Relaxed surfaces of SnAl8O14 (C2/m)

Miller indices refer to the conventional cell with roughly a = 28.4 Å, b = 3.0 Å, c = 11.4 Å, beta = 106.3°. A slab's termination, or an adsorbate's site, needn't be the most stable one. Unless it was free, the lattice is the bulk crystal's, which may come from another functional.

A (100) slab (16 Al, 28 O and 2 Sn atoms), relaxed in r2SCAN:
46
Lattice="2.961 0 0 0 11.4165 0 0 0 26.2382" pbc="T T F"
O 0 2.995 7.179
O 0 5.465 7.189
O 0 8.716 7.235
O 0 11.181 7.181
Al 1.48 4.249 7.403
Al 1.48 9.939 7.438
Al 0 1.379 7.963
Al 0 7.083 8.037
O 1.48 1.369 8.98
O 1.48 7.053 9.002
O 1.48 4.228 9.21
O 1.48 10.004 9.246
Al 0 4.327 10.13
Al 0 9.857 10.171
O 0 8.319 10.91
O 0 2.789 11.004
O 0 5.79 11.044
Al 1.48 7.209 11.006
Sn 1.48 1.442 11.111
O 0 11.357 11.152
O 1.48 6.901 12.809
O 1.48 1.086 13.047
Al 0 5.798 12.953
O 1.48 4.504 13.191
Al 0 11.209 13.286
O 1.48 10.106 13.429
Sn 1.48 4.149 15.127
O 0 5.65 15.087
O 0 2.802 15.234
Al 1.48 9.799 15.233
O 0 11.217 15.194
O 0 8.688 15.328
Al 0 1.264 16.108
Al 0 7.151 16.067
O 1.48 1.362 17.028
O 1.48 7.004 16.992
O 1.48 9.955 17.237
O 1.48 4.222 17.259
Al 0 9.924 18.202
Al 0 4.212 18.275
Al 1.48 1.342 18.835
Al 1.48 7.068 18.8
O 0 0.126 19.049
O 0 8.291 19.003
O 0 2.596 19.059
O 0 5.826 19.057

A (100) slab with H2O added as an adsorbate (32 Al, 2 H, 57 O and 4 Sn atoms), relaxed in r2SCAN with the first 64 atoms held:
95
Lattice="5.9219 0 0 0 11.4165 0 0 0 26.2382" pbc="T T F"
O 0 2.995 5.929
O 2.961 2.995 5.929
O 0 5.465 5.939
O 2.961 5.465 5.939
O 0 11.181 5.931
O 2.961 11.181 5.931
O 0 8.716 5.985
O 2.961 8.716 5.985
Al 1.48 4.249 6.153
Al 4.441 4.249 6.153
Al 1.48 9.939 6.188
Al 4.441 9.939 6.188
Al 0 1.379 6.713
Al 2.961 1.379 6.713
Al 0 7.083 6.787
Al 2.961 7.083 6.787
O 1.48 1.369 7.73
O 4.441 1.369 7.73
O 1.48 7.053 7.752
O 4.441 7.053 7.752
O 1.48 4.228 7.96
O 4.441 4.228 7.96
O 1.48 10.004 7.996
O 4.441 10.004 7.996
Al 0 4.327 8.88
Al 2.961 4.327 8.88
Al 0 9.857 8.921
Al 2.961 9.857 8.921
O 0 8.319 9.66
O 2.961 8.319 9.66
O 0 2.789 9.754
O 2.961 2.789 9.754
O 0 5.79 9.794
O 2.961 5.79 9.794
Al 1.48 7.209 9.756
Al 4.441 7.209 9.756
Sn 1.48 1.442 9.861
Sn 4.441 1.442 9.861
O 0 11.357 9.902
O 2.961 11.357 9.902
O 1.48 6.901 11.559
O 4.441 6.901 11.559
Al 0 5.798 11.703
Al 2.961 5.798 11.703
O 1.48 1.086 11.797
O 4.441 1.086 11.797
O 1.48 4.504 11.941
O 4.441 4.504 11.941
Al 0 11.209 12.036
Al 2.961 11.209 12.036
O 1.48 10.106 12.179
O 4.441 10.106 12.179
O 0 5.65 13.837
O 2.961 5.65 13.837
Sn 1.48 4.149 13.877
Sn 4.441 4.149 13.877
O 0 11.217 13.944
O 2.961 11.217 13.944
O 0 2.802 13.984
O 2.961 2.802 13.984
Al 1.48 9.799 13.983
Al 4.441 9.799 13.983
O 0 8.688 14.078
O 2.961 8.688 14.078
Al 0 7.15 14.812
Al 2.961 7.15 14.812
Al 2.974 1.263 14.874
Al 5.906 1.263 14.87
O 1.48 7.006 15.741
O 4.442 7.005 15.74
O 1.476 1.363 15.766
O 4.442 1.361 15.829
O 1.481 4.24 15.994
O 4.445 4.229 16.008
O 1.48 9.94 15.968
O 4.444 9.948 15.983
Al 0.006 9.921 16.938
Al 2.956 9.922 16.935
Al 0.008 4.218 17.013
Al 2.958 4.216 17.011
Al 1.482 7.07 17.545
Al 4.442 7.07 17.544
Al 1.487 1.343 17.561
Al 4.41 1.34 17.693
O 0.03 0.104 17.807
O 2.931 0.107 17.781
O 0.036 2.621 17.822
O 2.933 2.612 17.792
O 0.001 5.828 17.812
O 2.962 5.827 17.809
O 0.001 8.293 17.757
O 2.961 8.293 17.754
O 4.531 1.353 19.724
H 5.098 0.58 19.86
H 5.115 2.116 19.851

A (100) slab with NH3 added as an adsorbate (32 Al, 3 H, 1 N, 56 O and 4 Sn atoms), relaxed in r2SCAN with the first 64 atoms held:
96
Lattice="5.9219 0 0 0 11.4165 0 0 0 26.2382" pbc="T T F"
O 0 2.995 5.929
O 2.961 2.995 5.929
O 0 5.465 5.939
O 2.961 5.465 5.939
O 0 11.181 5.931
O 2.961 11.181 5.931
O 0 8.716 5.985
O 2.961 8.716 5.985
Al 1.48 4.249 6.153
Al 4.441 4.249 6.153
Al 1.48 9.939 6.188
Al 4.441 9.939 6.188
Al 0 1.379 6.713
Al 2.961 1.379 6.713
Al 0 7.083 6.787
Al 2.961 7.083 6.787
O 1.48 1.369 7.73
O 4.441 1.369 7.73
O 1.48 7.053 7.752
O 4.441 7.053 7.752
O 1.48 4.228 7.96
O 4.441 4.228 7.96
O 1.48 10.004 7.996
O 4.441 10.004 7.996
Al 0 4.327 8.88
Al 2.961 4.327 8.88
Al 0 9.857 8.921
Al 2.961 9.857 8.921
O 0 8.319 9.66
O 2.961 8.319 9.66
O 0 2.789 9.754
O 2.961 2.789 9.754
O 0 5.79 9.794
O 2.961 5.79 9.794
Al 1.48 7.209 9.756
Al 4.441 7.209 9.756
Sn 1.48 1.442 9.861
Sn 4.441 1.442 9.861
O 0 11.357 9.902
O 2.961 11.357 9.902
O 1.48 6.901 11.559
O 4.441 6.901 11.559
Al 0 5.798 11.703
Al 2.961 5.798 11.703
O 1.48 1.086 11.797
O 4.441 1.086 11.797
O 1.48 4.504 11.941
O 4.441 4.504 11.941
Al 0 11.209 12.036
Al 2.961 11.209 12.036
O 1.48 10.106 12.179
O 4.441 10.106 12.179
O 0 5.65 13.837
O 2.961 5.65 13.837
Sn 1.48 4.149 13.877
Sn 4.441 4.149 13.877
O 0 11.217 13.944
O 2.961 11.217 13.944
O 0 2.802 13.984
O 2.961 2.802 13.984
Al 1.48 9.799 13.983
Al 4.441 9.799 13.983
O 0 8.688 14.078
O 2.961 8.688 14.078
Al 0 7.15 14.81
Al 2.961 7.15 14.811
Al 0.019 1.263 14.874
Al 2.942 1.263 14.874
O 1.481 7.006 15.74
O 4.442 7.008 15.741
O 1.481 1.36 15.839
O 4.441 1.363 15.758
O 1.481 4.231 16.009
O 4.441 4.246 15.991
O 1.481 9.946 15.984
O 4.442 9.935 15.965
Al 2.968 9.924 16.935
Al 5.915 9.923 16.935
Al 2.968 4.214 17.011
Al 5.915 4.216 17.01
Al 4.441 1.342 17.546
Al 1.481 7.071 17.542
Al 4.442 7.071 17.543
Al 1.479 1.335 17.722
O 2.999 0.104 17.793
O 5.883 0.104 17.791
O 3.005 2.618 17.809
O 5.878 2.618 17.806
O 2.961 5.827 17.813
O 5.921 5.827 17.813
O 0 8.294 17.76
O 2.962 8.294 17.759
N 1.476 1.343 19.775
H 1.452 0.395 20.132
H 0.668 1.848 20.117
H 2.308 1.805 20.122

A (100) slab with NH3 added as an adsorbate (32 Al, 3 H, 1 N, 56 O and 4 Sn atoms), relaxed in r2SCAN with the first 64 atoms held:
96
Lattice="5.9219 0 0 0 11.4165 0 0 0 26.2382" pbc="T T F"
O 0 2.995 5.929
O 2.961 2.995 5.929
O 0 5.465 5.939
O 2.961 5.465 5.939
O 0 11.181 5.931
O 2.961 11.181 5.931
O 0 8.716 5.985
O 2.961 8.716 5.985
Al 1.48 4.249 6.153
Al 4.441 4.249 6.153
Al 1.48 9.939 6.188
Al 4.441 9.939 6.188
Al 0 1.379 6.713
Al 2.961 1.379 6.713
Al 0 7.083 6.787
Al 2.961 7.083 6.787
O 1.48 1.369 7.73
O 4.441 1.369 7.73
O 1.48 7.053 7.752
O 4.441 7.053 7.752
O 1.48 4.228 7.96
O 4.441 4.228 7.96
O 1.48 10.004 7.996
O 4.441 10.004 7.996
Al 0 4.327 8.88
Al 2.961 4.327 8.88
Al 0 9.857 8.921
Al 2.961 9.857 8.921
O 0 8.319 9.66
O 2.961 8.319 9.66
O 0 2.789 9.754
O 2.961 2.789 9.754
O 0 5.79 9.794
O 2.961 5.79 9.794
Al 1.48 7.209 9.756
Al 4.441 7.209 9.756
Sn 1.48 1.442 9.861
Sn 4.441 1.442 9.861
O 0 11.357 9.902
O 2.961 11.357 9.902
O 1.48 6.901 11.559
O 4.441 6.901 11.559
Al 0 5.798 11.703
Al 2.961 5.798 11.703
O 1.48 1.086 11.797
O 4.441 1.086 11.797
O 1.48 4.504 11.941
O 4.441 4.504 11.941
Al 0 11.209 12.036
Al 2.961 11.209 12.036
O 1.48 10.106 12.179
O 4.441 10.106 12.179
O 0 5.65 13.837
O 2.961 5.65 13.837
Sn 1.48 4.149 13.877
Sn 4.441 4.149 13.877
O 0 11.217 13.944
O 2.961 11.217 13.944
O 0 2.802 13.984
O 2.961 2.802 13.984
Al 1.48 9.799 13.983
Al 4.441 9.799 13.983
O 0 8.688 14.078
O 2.961 8.688 14.078
Al 0.019 7.151 14.835
Al 2.942 7.151 14.835
Al 0 1.265 14.852
Al 2.961 1.265 14.852
O 4.441 6.999 15.723
O 1.481 1.363 15.776
O 4.441 1.364 15.777
O 1.48 7.01 15.805
O 1.481 4.215 16.01
O 4.442 4.202 15.994
O 1.48 9.965 15.983
O 4.441 9.98 15.963
Al 2.968 9.926 16.932
Al 5.915 9.926 16.932
Al 2.968 4.209 17.012
Al 5.916 4.21 17.013
Al 4.441 7.069 17.513
Al 1.48 1.341 17.577
Al 4.442 1.341 17.579
Al 1.478 7.078 17.69
O 3.001 8.314 17.744
O 5.881 8.314 17.743
O 2.962 0.123 17.805
O 5.921 0.123 17.804
O 0 2.596 17.816
O 2.961 2.595 17.816
O 3.004 5.804 17.809
O 5.88 5.805 17.809
N 1.489 7.11 19.747
H 2.267 6.553 20.079
H 0.632 6.71 20.109
H 1.587 8.057 20.093
